Relaxed structures from a DFT study of interstitial H in amorphous In-Zn oxide (In:Zn = 1:5)

They can include metastable forms and reference structures, such as a clean host or a free molecule. Learned potentials proposed many of the starting structures, and made any amorphous part.

A periodic cell (HIn12O78Zn60, charge +1), relaxed in r2SCAN:
151
Lattice="12.2896 0 0 0 12.2896 0 0 0 12.2896" pbc="T T T"
Zn 9.522 5.131 0.009
Zn 5.838 0.119 0.16
Zn 6.881 3.315 0.232
O 3.93 0.436 0.289
O 0.78 8.027 0.324
O 0.451 1.495 0.55
Zn 11.24 8.789 0.544
O 10.452 6.887 0.616
O 7.147 1.399 0.696
O 9.268 9.578 0.68
O 9.973 0.583 0.903
Zn 2.399 5.033 0.966
O 6.586 7.36 0.955
O 6.588 10.769 0.979
O 5.815 4.594 1.248
Zn 4.631 7.767 1.244
Zn 2.799 11.574 1.345
O 3.007 3.218 1.429
Zn 7.662 8.907 1.414
O 0.654 5.542 1.637
O 11.739 10.513 1.645
Zn 9.873 11.066 1.755
Zn 11.215 1.607 1.933
O 8.711 5.202 2.005
O 3.315 6.559 1.994
Zn 1.426 7.337 1.999
Zn 1.507 2.158 2.128
Zn 8.197 0.824 2.192
Zn 6.933 5.917 2.242
Zn 4.753 3.5 2.404
Zn 10.148 6.754 2.474
O 4.795 9.122 2.682
Zn 6.181 10.565 2.846
O 10.987 3.155 3.024
O 0.327 0.839 3.164
O 2.84 11.273 3.174
O 7.459 9.061 3.341
Zn 0.144 4.833 3.378
O 1.335 8.678 3.384
Zn 12.035 9.808 3.426
O 9.078 11.731 3.4
O 4.707 1.882 3.499
Zn 3.131 9.352 3.522
O 8.153 2.145 3.61
O 10.504 8.539 3.625
In 9.222 4.017 3.672
O 1.381 3.212 3.781
Zn 3.411 6.064 3.894
O 10.675 5.71 4.024
Zn 4.186 0.061 4.101
Zn 5.693 8.126 4.087
Zn 9.08 9.834 4.072
O 4.461 4.492 4.166
O 6.008 11.798 4.292
Zn 1.354 12.033 4.308
O 6.773 6.452 4.399
Zn 6.474 1.554 4.526
Zn 12.074 2.347 4.516
O 1.545 5.811 4.566
Zn 9.274 0.826 4.813
In 3.191 2.822 4.754
O 3.665 7.8 4.918
Zn 1.678 7.716 5.051
Zn 10.918 7.367 5.15
O 0.078 10.761 5.19
O 2.799 0.724 5.358
In 6.092 4.75 5.528
O 8.272 4.108 5.706
O 10.851 1.509 5.753
O 5.991 9.048 5.879
In 7.727 7.824 5.974
O 8.65 9.798 5.962
O 7.802 0.689 6.061
O 5.797 2.675 6.078
O 11.556 4.148 6.221
In 6.762 11.08 6.205
O 0.202 7.555 6.288
Zn 11.619 12.143 6.358
O 2.306 3.59 6.465
Zn 9.835 5.065 6.46
In 0.926 5.35 6.521
O 9.553 6.989 6.512
Zn 0.536 9.473 6.63
Zn 4.238 8.663 6.656
O 2.563 9.752 6.724
Zn 2.778 11.715 6.926
O 5.031 5.597 7.1
O 4.849 11.812 7.089
In 7.725 2.469 7.242
Zn 4.94 1.423 7.376
Zn 10.99 2.754 7.447
O 0.998 0.384 7.462
Zn 3.583 4.564 7.733
Zn 9.378 10.205 7.714
In 1.777 2.223 7.93
O 10.605 11.651 7.935
O 7.345 7.306 8.052
O 7.442 10.663 8.237
O 1.998 5.549 8.274
O 9.443 2.312 8.519
O 3.809 2.65 8.526
O 10.008 5.012 8.5
O 0.381 9.773 8.534
Zn 6.191 5.812 8.632
O 4.76 8.976 8.614
O 6.484 1.404 8.662
O 7.058 4.055 8.678
Zn 2.341 9.525 8.725
O 0.134 3.086 8.903
In 9.272 6.917 8.851
Zn 6.717 8.959 8.861
Zn 4.737 10.968 8.869
Zn 0.165 11.625 8.967
O 2.833 11.426 9.138
O 9.813 8.88 9.161
Zn 10.024 0.633 9.273
Zn 5.698 2.914 9.55
Zn 11.659 4.914 9.524
Zn 7.098 12.118 9.517
Zn 8.724 4.014 9.748
Zn 11.8 8.611 9.793
H 2.957 2.323 9.971
Zn 1.812 6.308 10.032
O 2.387 8.17 10.036
O 12.108 6.721 10.142
Zn 4.29 7.837 10.21
O 11.78 0.542 10.376
O 5.528 6.364 10.413
O 5.536 11.522 10.588
O 8.759 12.115 10.561
O 2.37 1.911 10.661
O 8.612 6.001 10.693
O 7.275 8.964 10.772
In 9.149 10.014 10.913
Zn 3.051 12.139 10.873
In 0.225 2.48 11.002
O 11.288 10.011 11.167
O 5.219 3.18 11.335
O 11.518 4.283 11.408
O 2.805 5.32 11.398
Zn 7.16 7.033 11.39
O 8.63 3.32 11.595
Zn 4.699 5.071 11.632
Zn 5.77 9.882 11.71
Zn 8.828 1.376 11.814
Zn 2.162 9.054 11.791
O 4.179 8.829 11.967
O 1.854 11.007 12.062
Zn 3.675 2.336 12.17
Zn 12.142 6.143 12.165
In 12.134 11.718 12.209

A periodic cell (HIn12O78Zn60, charge +1), relaxed in HSE06:
151
Lattice="12.2896 0 0 0 12.2896 0 0 0 12.2896" pbc="T T T"
Zn 9.498 5.145 0.019
Zn 5.839 0.113 0.169
Zn 6.865 3.302 0.217
O 3.933 0.44 0.292
O 0.774 8.029 0.326
O 0.448 1.475 0.532
Zn 11.233 8.79 0.541
O 10.45 6.88 0.628
O 7.138 1.4 0.696
O 9.263 9.594 0.671
O 9.93 0.616 0.935
Zn 2.403 5.04 0.961
O 6.591 7.367 0.953
O 6.559 10.76 0.99
O 5.816 4.577 1.248
Zn 4.636 7.782 1.252
Zn 2.824 11.56 1.344
O 3.012 3.221 1.417
Zn 7.651 8.932 1.41
O 0.659 5.541 1.635
O 11.738 10.529 1.636
Zn 9.878 11.083 1.745
Zn 11.232 1.607 1.916
O 8.716 5.197 2.035
O 3.323 6.558 1.997
Zn 1.437 7.333 1.987
Zn 1.512 2.166 2.112
Zn 8.227 0.865 2.194
Zn 6.94 5.899 2.193
Zn 4.739 3.513 2.416
Zn 10.144 6.754 2.489
O 4.801 9.11 2.702
Zn 6.18 10.556 2.866
O 10.981 3.148 3.023
O 0.352 0.839 3.143
O 2.864 11.268 3.175
O 7.463 9.062 3.338
Zn 0.146 4.83 3.373
O 1.344 8.676 3.372
Zn 12.039 9.794 3.417
O 9.092 11.725 3.404
O 4.697 1.897 3.521
Zn 3.141 9.35 3.549
O 8.156 2.157 3.624
O 10.504 8.541 3.628
In 9.237 4.018 3.692
O 1.384 3.209 3.773
Zn 3.417 6.066 3.898
O 10.679 5.702 4.029
Zn 4.188 0.077 4.115
Zn 5.713 8.128 4.104
Zn 9.073 9.835 4.081
O 4.465 4.493 4.184
O 6.009 11.804 4.303
Zn 1.371 12.029 4.292
Zn 6.478 1.558 4.536
Zn 12.076 2.321 4.485
O 6.779 6.464 4.465
O 1.551 5.797 4.572
In 3.179 2.829 4.747
Zn 9.266 0.824 4.818
O 3.659 7.801 4.928
Zn 1.672 7.701 5.027
Zn 10.904 7.361 5.156
O 0.095 10.764 5.181
O 2.795 0.735 5.363
In 6.093 4.751 5.542
O 10.867 1.499 5.742
O 8.276 4.106 5.709
O 5.997 9.06 5.891
In 7.723 7.825 5.998
O 8.64 9.788 5.969
O 7.802 0.688 6.072
O 5.821 2.684 6.086
O 11.544 4.172 6.249
In 6.761 11.085 6.209
O 0.206 7.556 6.271
Zn 11.634 12.139 6.355
O 2.296 3.582 6.453
Zn 9.818 5.075 6.488
In 0.916 5.349 6.509
O 9.546 6.998 6.526
Zn 0.546 9.468 6.625
Zn 4.241 8.678 6.655
O 2.566 9.755 6.727
Zn 2.781 11.715 6.929
O 5.033 5.569 7.114
O 4.85 11.818 7.087
In 7.726 2.467 7.247
Zn 4.949 1.429 7.368
Zn 10.995 2.743 7.433
O 1.007 0.39 7.464
Zn 3.563 4.561 7.721
Zn 9.373 10.205 7.716
In 1.77 2.227 7.91
O 10.611 11.646 7.926
O 7.352 7.311 8.065
O 7.438 10.672 8.23
O 1.971 5.532 8.258
O 9.443 2.307 8.502
O 3.786 2.635 8.514
O 9.997 5.028 8.523
O 0.377 9.768 8.53
Zn 6.201 5.811 8.63
O 4.767 8.984 8.619
O 6.486 1.406 8.658
O 7.058 4.05 8.68
Zn 2.333 9.533 8.725
O 0.139 3.057 8.897
In 9.266 6.923 8.87
Zn 6.723 8.97 8.861
Zn 4.731 10.972 8.865
Zn 0.164 11.624 8.954
O 2.834 11.422 9.146
O 9.801 8.879 9.174
Zn 10.027 0.626 9.262
Zn 5.687 2.909 9.533
Zn 11.652 4.899 9.53
Zn 7.098 12.119 9.516
Zn 8.715 4.02 9.751
Zn 11.794 8.607 9.789
H 2.946 2.3 9.957
Zn 1.802 6.312 10.011
O 2.388 8.168 10.025
O 12.103 6.713 10.145
Zn 4.29 7.849 10.206
O 11.783 0.526 10.383
O 5.524 6.37 10.404
O 5.536 11.53 10.585
O 8.764 12.116 10.556
O 2.37 1.903 10.658
O 8.603 6.017 10.701
O 7.281 8.984 10.773
In 9.153 10.022 10.916
Zn 3.05 12.137 10.879
In 0.23 2.458 10.988
O 11.284 10.011 11.168
O 5.211 3.184 11.317
O 11.551 4.253 11.4
O 2.797 5.332 11.392
Zn 7.145 7.055 11.378
O 8.625 3.33 11.596
Zn 4.685 5.066 11.593
Zn 5.765 9.891 11.701
Zn 8.812 1.379 11.817
Zn 2.163 9.036 11.784
O 4.181 8.826 11.967
O 1.867 10.994 12.068
Zn 3.672 2.335 12.159
Zn 12.133 6.136 12.169
In 12.164 11.695 12.198

A periodic cell (HIn12O78Zn60, charge +1), relaxed in r2SCAN:
151
Lattice="12.2896 0 0 0 12.2896 0 0 0 12.2896" pbc="T T T"
Zn 9.545 5.111 0.024
Zn 5.796 0.136 0.116
O 3.887 0.478 0.183
Zn 6.886 3.272 0.248
O 0.808 8.015 0.304
O 0.401 1.494 0.591
O 10.47 6.915 0.637
Zn 11.245 8.79 0.557
O 7.137 1.371 0.705
O 9.24 9.581 0.686
O 9.982 0.556 0.918
O 6.581 7.337 0.955
O 6.553 10.787 0.988
Zn 2.422 4.982 1.076
O 3.021 3.171 1.309
O 5.817 4.581 1.275
Zn 4.642 7.786 1.252
Zn 2.822 11.615 1.287
Zn 7.64 8.905 1.413
O 0.678 5.543 1.634
O 11.726 10.484 1.669
Zn 9.859 11.04 1.781
Zn 11.198 1.593 1.979
O 8.728 5.19 1.998
O 3.332 6.53 1.965
Zn 1.432 7.347 1.994
Zn 1.527 2.135 2.116
Zn 8.178 0.791 2.204
Zn 6.957 5.919 2.272
Zn 4.71 3.446 2.393
Zn 10.158 6.771 2.49
O 4.793 9.107 2.696
Zn 6.177 10.56 2.849
O 11.026 3.169 3.039
O 2.851 11.258 3.106
O 0.334 0.834 3.181
O 7.455 9.055 3.338
Zn 0.151 4.822 3.381
O 1.33 8.652 3.399
O 9.074 11.72 3.415
O 4.698 1.863 3.506
Zn 3.12 9.349 3.522
Zn 12.034 9.799 3.459
O 8.184 2.137 3.599
In 9.252 4.015 3.676
O 10.508 8.532 3.658
O 1.44 3.2 3.763
Zn 3.428 6.053 3.905
O 10.697 5.718 4.02
Zn 4.197 0.031 4.067
Zn 5.697 8.121 4.099
Zn 9.076 9.819 4.079
O 4.442 4.459 4.167
O 6.023 11.794 4.293
Zn 1.375 12.001 4.278
O 6.78 6.444 4.362
Zn 6.498 1.544 4.509
Zn 12.126 2.346 4.529
O 1.563 5.772 4.582
Zn 9.311 0.818 4.822
In 3.19 2.772 4.837
O 3.654 7.8 4.916
Zn 1.672 7.676 5.068
Zn 10.938 7.349 5.181
O 0.108 10.764 5.212
O 2.815 0.658 5.318
In 6.12 4.738 5.489
O 10.888 1.507 5.747
O 8.299 4.117 5.687
O 5.993 9.044 5.883
O 5.855 2.679 6.041
In 7.725 7.821 5.994
O 8.649 9.789 5.963
O 7.83 0.687 6.057
O 11.549 4.145 6.206
In 6.777 11.087 6.21
O 0.222 7.545 6.322
Zn 11.728 12.192 6.386
Zn 9.845 5.058 6.488
In 0.969 5.238 6.526
O 9.547 6.985 6.52
O 2.28 3.467 6.577
Zn 0.568 9.467 6.645
Zn 4.234 8.709 6.652
O 2.582 9.804 6.734
O 5.083 5.647 7.043
Zn 2.774 11.794 6.953
O 4.881 11.825 7.107
In 7.776 2.485 7.226
Zn 5.025 1.427 7.361
Zn 11.095 2.719 7.452
O 1.043 0.518 7.555
Zn 3.673 4.539 7.628
Zn 9.408 10.225 7.693
O 10.638 11.664 7.916
O 7.338 7.327 8.078
O 2.098 5.542 8.24
O 7.483 10.67 8.229
In 1.953 2.253 8.373
O 9.49 2.331 8.497
O 4.03 2.741 8.452
O 9.984 5.032 8.51
Zn 6.189 5.819 8.627
O 4.761 9.022 8.627
O 0.409 9.808 8.554
O 6.567 1.431 8.664
O 7.087 4.087 8.661
Zn 2.376 9.597 8.729
O 0.108 3.168 8.948
In 9.265 6.931 8.866
Zn 6.719 8.996 8.86
Zn 4.758 11.037 8.916
Zn 0.172 11.674 8.962
O 2.862 11.483 9.132
Zn 10.018 0.64 9.249
O 9.805 8.899 9.159
Zn 5.723 2.942 9.538
Zn 7.154 12.136 9.493
Zn 11.596 4.909 9.565
Zn 8.722 4.004 9.752
Zn 1.681 6.513 9.781
Zn 11.758 8.675 9.784
O 2.419 8.229 10.042
O 12.057 6.755 10.117
Zn 4.324 7.877 10.209
O 11.728 0.54 10.397
O 5.514 6.368 10.438
O 2.183 1.975 10.553
O 5.641 11.516 10.584
O 8.79 12.114 10.565
O 8.629 6 10.719
Zn 2.796 0.01 10.829
O 7.273 8.956 10.777
H 2.686 4.467 10.875
In 9.133 10.022 10.922
In 0.138 2.475 11.045
O 11.266 10.007 11.196
O 5.226 3.225 11.331
O 2.816 5.302 11.353
Zn 7.189 7.046 11.391
O 11.47 4.324 11.469
O 8.625 3.292 11.593
Zn 5.773 9.894 11.711
Zn 8.831 1.352 11.828
Zn 4.897 5.115 11.782
Zn 2.163 9.105 11.799
Zn 3.591 2.35 11.927
O 4.176 8.841 11.979
O 1.794 11.038 12.046
Zn 12.144 6.169 12.172
In 12.071 11.732 12.242

A periodic cell (HIn12O78Zn60, charge +1), relaxed in HSE06:
151
Lattice="12.2896 0 0 0 12.2896 0 0 0 12.2896" pbc="T T T"
Zn 9.533 5.119 0.031
Zn 5.798 0.129 0.124
O 3.888 0.479 0.186
Zn 6.876 3.258 0.239
O 0.802 8.018 0.303
O 0.398 1.477 0.573
O 10.469 6.909 0.649
Zn 11.238 8.791 0.554
O 7.134 1.368 0.707
O 9.233 9.594 0.678
O 9.948 0.583 0.942
O 6.586 7.341 0.96
O 6.521 10.775 0.997
Zn 2.423 4.991 1.066
O 3.022 3.178 1.306
O 5.817 4.573 1.269
Zn 4.649 7.799 1.259
Zn 2.839 11.595 1.28
Zn 7.627 8.927 1.412
O 0.682 5.541 1.63
O 11.728 10.498 1.66
Zn 9.866 11.053 1.771
Zn 11.216 1.593 1.964
O 8.728 5.187 2.026
O 3.34 6.528 1.966
Zn 1.442 7.343 1.982
Zn 1.529 2.146 2.103
Zn 8.213 0.827 2.205
Zn 6.958 5.911 2.257
Zn 4.7 3.461 2.404
Zn 10.147 6.77 2.503
O 4.795 9.096 2.715
Zn 6.174 10.552 2.868
O 11.02 3.162 3.039
O 2.874 11.255 3.103
O 0.359 0.836 3.16
O 7.457 9.056 3.338
Zn 0.15 4.82 3.374
O 1.338 8.649 3.387
O 9.09 11.715 3.417
O 4.691 1.88 3.527
Zn 3.126 9.348 3.545
Zn 12.037 9.785 3.452
O 8.189 2.148 3.612
In 9.264 4.017 3.691
O 10.505 8.535 3.658
O 1.439 3.2 3.759
Zn 3.431 6.054 3.908
O 10.7 5.711 4.023
Zn 4.198 0.049 4.074
Zn 5.709 8.123 4.114
Zn 9.069 9.822 4.088
O 4.444 4.46 4.185
O 6.021 11.798 4.304
Zn 1.392 11.998 4.261
O 6.782 6.446 4.394
Zn 6.504 1.547 4.519
Zn 12.126 2.322 4.5
O 1.567 5.762 4.586
Zn 9.304 0.816 4.829
In 3.176 2.777 4.831
O 3.65 7.799 4.926
Zn 1.667 7.663 5.05
Zn 10.927 7.345 5.184
O 0.125 10.771 5.202
O 2.811 0.668 5.32
In 6.122 4.739 5.498
O 10.903 1.498 5.739
O 8.302 4.118 5.687
O 6 9.05 5.894
O 5.881 2.689 6.048
In 7.721 7.825 6.01
O 8.637 9.783 5.97
O 7.829 0.685 6.067
O 11.539 4.169 6.233
In 6.773 11.091 6.213
O 0.223 7.556 6.302
Zn 11.74 12.189 6.386
Zn 9.829 5.069 6.509
In 0.968 5.223 6.51
O 9.536 6.994 6.525
O 2.275 3.457 6.569
Zn 0.575 9.467 6.641
Zn 4.237 8.715 6.655
O 2.585 9.805 6.739
Zn 2.777 11.792 6.952
O 5.09 5.625 7.053
O 4.883 11.83 7.107
In 7.778 2.484 7.231
Zn 5.04 1.433 7.353
Zn 11.101 2.716 7.442
O 1.053 0.523 7.563
Zn 3.662 4.534 7.618
Zn 9.399 10.228 7.697
O 10.644 11.659 7.91
O 7.345 7.33 8.083
O 2.082 5.536 8.213
O 7.475 10.676 8.222
In 1.949 2.256 8.37
O 4.014 2.731 8.441
O 9.492 2.327 8.48
O 9.972 5.049 8.529
Zn 6.199 5.818 8.627
O 4.769 9.024 8.634
O 0.406 9.804 8.552
O 6.573 1.431 8.659
O 7.084 4.081 8.664
Zn 2.369 9.606 8.731
O 0.114 3.154 8.949
In 9.254 6.936 8.881
Zn 6.725 9.001 8.86
Zn 4.75 11.036 8.912
Zn 0.173 11.673 8.955
O 2.861 11.481 9.14
Zn 10.024 0.636 9.239
O 9.791 8.896 9.17
Zn 5.709 2.934 9.522
Zn 7.151 12.135 9.493
Zn 11.584 4.896 9.574
Zn 1.667 6.524 9.741
Zn 8.711 4.012 9.756
Zn 11.745 8.676 9.779
O 2.422 8.222 10.028
O 12.057 6.75 10.113
Zn 4.325 7.879 10.208
O 11.731 0.53 10.405
O 5.514 6.367 10.437
O 2.18 1.976 10.548
O 5.639 11.521 10.58
O 8.794 12.113 10.557
O 8.624 6.014 10.726
Zn 2.797 0.014 10.833
O 7.278 8.971 10.778
H 2.676 4.462 10.874
In 9.133 10.029 10.927
In 0.144 2.461 11.035
O 11.258 10.01 11.196
O 5.225 3.214 11.32
O 2.822 5.289 11.35
Zn 7.177 7.061 11.388
O 11.491 4.301 11.466
O 8.623 3.299 11.594
Zn 5.766 9.901 11.701
Zn 8.818 1.351 11.828
Zn 4.894 5.098 11.763
Zn 2.162 9.088 11.787
Zn 3.589 2.348 11.93
O 4.175 8.835 11.977
O 1.802 11.027 12.044
Zn 12.135 6.166 12.175
In 12.093 11.715 12.231

A periodic cell (HIn12O78Zn60, charge +1), relaxed in r2SCAN:
151
Lattice="12.2896 0 0 0 12.2896 0 0 0 12.2896" pbc="T T T"
Zn 5.778 0.118 0.133
O 3.882 0.501 0.192
Zn 6.869 3.31 0.326
O 0.805 8.009 0.329
O 0.412 1.499 0.597
O 10.476 6.927 0.585
Zn 11.254 8.788 0.555
O 7.125 1.352 0.678
O 9.231 9.566 0.691
O 9.97 0.556 0.911
Zn 2.408 5.011 0.944
O 6.581 7.3 0.986
O 6.544 10.768 0.999
Zn 4.634 7.722 1.24
O 3.002 3.186 1.337
Zn 2.821 11.648 1.305
Zn 7.642 8.876 1.434
O 0.665 5.52 1.639
O 6.073 4.327 1.707
O 11.725 10.49 1.665
Zn 9.855 11.039 1.763
Zn 11.203 1.568 1.971
O 8.824 5.228 1.97
O 3.32 6.505 1.98
Zn 1.422 7.31 2.012
Zn 1.52 2.155 2.138
Zn 8.165 0.785 2.181
Zn 7.017 5.888 2.281
Zn 4.646 3.379 2.447
Zn 10.199 6.749 2.452
O 4.786 9.072 2.687
Zn 6.163 10.529 2.856
O 11.038 3.141 3.031
O 2.839 11.246 3.118
O 0.337 0.827 3.181
Zn 0.166 4.814 3.391
O 1.326 8.633 3.416
O 7.446 9.026 3.36
Zn 12.03 9.783 3.447
O 9.06 11.702 3.399
Zn 3.104 9.324 3.465
O 4.645 1.822 3.609
O 8.188 2.107 3.601
In 9.268 3.993 3.623
O 10.505 8.518 3.63
O 1.421 3.191 3.809
Zn 3.392 6.018 3.886
O 10.71 5.701 4.015
Zn 5.663 8.1 4.114
Zn 9.08 9.81 4.064
Zn 4.168 12.279 4.135
O 4.369 4.426 4.266
O 6.006 11.757 4.306
Zn 1.35 11.974 4.28
O 6.794 6.447 4.402
Zn 6.499 1.48 4.497
Zn 12.109 2.327 4.535
O 1.551 5.776 4.597
Zn 9.324 0.797 4.796
In 3.132 2.738 4.909
O 3.683 7.756 4.948
Zn 1.705 7.682 5.1
Zn 10.945 7.338 5.15
O 0.066 10.759 5.208
In 6.205 4.617 5.259
O 2.763 0.626 5.362
O 8.329 4.082 5.65
O 10.873 1.508 5.758
O 5.999 9.03 5.891
In 7.75 7.816 5.961
O 8.665 9.775 5.956
O 7.861 0.631 6.053
O 5.935 2.638 6.057
O 11.562 4.15 6.231
In 6.786 11.058 6.214
O 0.207 7.552 6.305
Zn 11.702 12.186 6.396
Zn 9.854 5.051 6.458
In 0.952 5.281 6.547
O 9.566 6.975 6.512
Zn 4.218 8.789 6.63
Zn 0.518 9.466 6.637
O 2.231 3.45 6.658
O 2.544 9.802 6.724
Zn 2.737 11.781 6.988
O 4.88 11.816 7.1
In 7.826 2.414 7.216
O 5.308 5.16 7.179
Zn 5.04 1.413 7.368
Zn 11.133 2.719 7.471
H 5.763 4.359 7.532
O 0.999 0.507 7.581
Zn 9.41 10.214 7.693
Zn 3.543 4.509 7.751
O 10.612 11.67 7.926
O 7.369 7.333 8.049
O 2.206 5.804 8.118
O 7.484 10.642 8.23
In 1.958 2.186 8.425
O 9.512 2.321 8.504
O 4.059 2.72 8.497
O 9.968 5.012 8.5
O 0.373 9.811 8.54
O 4.765 9.025 8.602
O 6.592 1.379 8.669
O 7.071 4.012 8.703
Zn 2.328 9.568 8.718
Zn 6.444 5.846 8.814
In 9.323 6.937 8.849
Zn 6.718 8.977 8.868
Zn 4.748 11.025 8.909
O 0.143 3.195 8.966
Zn 0.131 11.662 8.986
O 2.853 11.456 9.121
O 9.818 8.9 9.162
Zn 10.014 0.63 9.283
Zn 7.153 12.076 9.518
Zn 5.766 2.801 9.643
Zn 11.588 4.907 9.567
Zn 8.758 3.958 9.753
Zn 11.794 8.652 9.8
Zn 1.73 6.391 9.898
O 2.36 8.223 10.042
O 12.059 6.736 10.089
Zn 4.273 7.936 10.182
O 11.721 0.559 10.411
O 5.463 6.407 10.386
O 2.173 1.877 10.557
O 5.615 11.494 10.59
O 8.787 12.087 10.581
O 8.559 5.994 10.663
O 7.263 8.926 10.784
Zn 2.816 12.251 10.839
In 9.138 9.99 10.93
In 0.164 2.505 11.066
Zn 4.393 5.017 11.134
O 11.277 10.007 11.193
O 2.55 5.256 11.292
O 5.201 3.293 11.378
Zn 7.146 7.013 11.439
O 11.409 4.316 11.466
O 8.58 3.288 11.588
Zn 5.771 9.873 11.727
Zn 8.807 1.353 11.826
Zn 2.157 9.085 11.813
Zn 3.519 2.385 11.934
O 4.176 8.815 11.983
O 1.804 11.023 12.068
Zn 12.16 6.153 12.165
In 12.084 11.735 12.238
Zn 9.549 5.11 12.278

A periodic cell (HIn12O78Zn60, charge +1), relaxed in HSE06:
151
Lattice="12.2896 0 0 0 12.2896 0 0 0 12.2896" pbc="T T T"
Zn 5.777 0.114 0.14
O 3.88 0.501 0.194
Zn 6.848 3.296 0.313
O 0.798 8.014 0.333
O 0.406 1.482 0.578
O 10.472 6.916 0.593
Zn 11.246 8.787 0.552
O 7.117 1.352 0.679
O 9.226 9.579 0.681
O 9.932 0.585 0.936
Zn 2.409 5.019 0.941
O 6.59 7.307 0.989
O 6.516 10.758 1.008
Zn 4.641 7.735 1.247
O 3.002 3.192 1.335
Zn 2.835 11.625 1.296
Zn 7.632 8.9 1.434
O 0.668 5.521 1.64
O 6.053 4.331 1.683
O 11.724 10.505 1.656
Zn 9.859 11.052 1.75
Zn 11.218 1.565 1.956
O 8.821 5.213 1.993
O 3.329 6.506 1.985
Zn 1.435 7.309 2.001
Zn 1.521 2.166 2.124
Zn 8.196 0.822 2.18
Zn 7.016 5.874 2.258
Zn 4.642 3.39 2.458
Zn 10.19 6.739 2.461
O 4.79 9.061 2.704
Zn 6.162 10.52 2.874
O 11.03 3.13 3.031
O 2.863 11.243 3.115
O 0.363 0.828 3.16
Zn 0.17 4.813 3.389
O 1.337 8.632 3.406
O 7.45 9.027 3.361
Zn 12.034 9.77 3.438
O 9.078 11.696 3.401
Zn 3.116 9.325 3.495
O 4.64 1.84 3.629
O 8.189 2.117 3.612
In 9.281 3.991 3.637
O 10.504 8.52 3.63
O 1.42 3.19 3.805
Zn 3.4 6.018 3.892
O 10.713 5.692 4.018
Zn 4.17 0.007 4.141
Zn 5.676 8.1 4.127
Zn 9.076 9.812 4.073
O 4.378 4.427 4.289
O 6.005 11.761 4.314
Zn 1.368 11.972 4.264
O 6.795 6.447 4.437
Zn 6.503 1.481 4.507
Zn 12.11 2.302 4.507
O 1.561 5.764 4.606
Zn 9.316 0.794 4.801
In 3.118 2.743 4.901
O 3.68 7.758 4.955
Zn 1.699 7.667 5.079
Zn 10.934 7.332 5.151
O 0.084 10.765 5.199
In 6.209 4.622 5.279
O 2.762 0.636 5.365
O 8.33 4.083 5.646
O 10.887 1.5 5.75
O 6.005 9.034 5.9
In 7.746 7.82 5.975
O 8.654 9.769 5.963
O 7.858 0.629 6.061
O 5.957 2.647 6.064
In 6.782 11.06 6.215
O 11.555 4.176 6.258
O 0.209 7.557 6.286
Zn 11.716 12.184 6.396
Zn 9.839 5.06 6.475
In 0.954 5.273 6.54
O 9.553 6.982 6.516
O 2.226 3.439 6.648
Zn 4.222 8.787 6.636
Zn 0.528 9.463 6.632
O 2.549 9.8 6.729
Zn 2.741 11.777 6.986
O 4.883 11.818 7.101
In 7.824 2.407 7.218
O 5.315 5.157 7.187
Zn 5.054 1.414 7.362
Zn 11.135 2.719 7.461
O 1.011 0.51 7.589
H 5.792 4.377 7.554
Zn 3.547 4.499 7.716
Zn 9.403 10.215 7.698
O 10.617 11.665 7.918
O 2.194 5.774 8.108
O 7.374 7.336 8.054
O 7.478 10.649 8.222
In 1.949 2.192 8.423
O 9.508 2.32 8.487
O 4.039 2.706 8.479
O 9.955 5.028 8.516
O 0.367 9.805 8.536
O 4.774 9.024 8.608
O 6.598 1.384 8.668
O 7.055 4.017 8.694
Zn 2.319 9.575 8.72
Zn 6.445 5.857 8.824
In 9.311 6.941 8.861
Zn 6.725 8.985 8.867
Zn 4.74 11.02 8.906
O 0.14 3.18 8.97
Zn 0.131 11.659 8.976
O 2.852 11.452 9.129
O 9.809 8.893 9.172
Zn 10.018 0.626 9.271
Zn 7.149 12.078 9.517
Zn 5.743 2.804 9.62
Zn 11.573 4.896 9.579
Zn 8.739 3.962 9.748
Zn 11.789 8.643 9.795
Zn 1.737 6.385 9.886
O 2.363 8.219 10.032
O 12.068 6.723 10.093
Zn 4.272 7.942 10.184
O 11.72 0.545 10.418
O 5.463 6.413 10.389
O 2.164 1.88 10.55
O 5.614 11.5 10.585
O 8.79 12.086 10.571
O 8.548 6.004 10.662
O 7.271 8.944 10.783
Zn 2.815 12.258 10.841
In 9.141 9.998 10.931
In 0.159 2.486 11.055
Zn 4.407 5.023 11.149
O 11.271 10.004 11.191
O 2.567 5.273 11.296
O 5.188 3.287 11.36
Zn 7.141 7.035 11.436
O 11.415 4.289 11.467
O 8.57 3.292 11.58
Zn 5.768 9.881 11.718
Zn 8.789 1.352 11.825
Zn 2.157 9.069 11.802
Zn 3.512 2.383 11.934
O 4.177 8.814 11.983
O 1.811 11.014 12.064
Zn 12.153 6.151 12.17
In 12.106 11.715 12.226
Zn 9.545 5.101 12.278
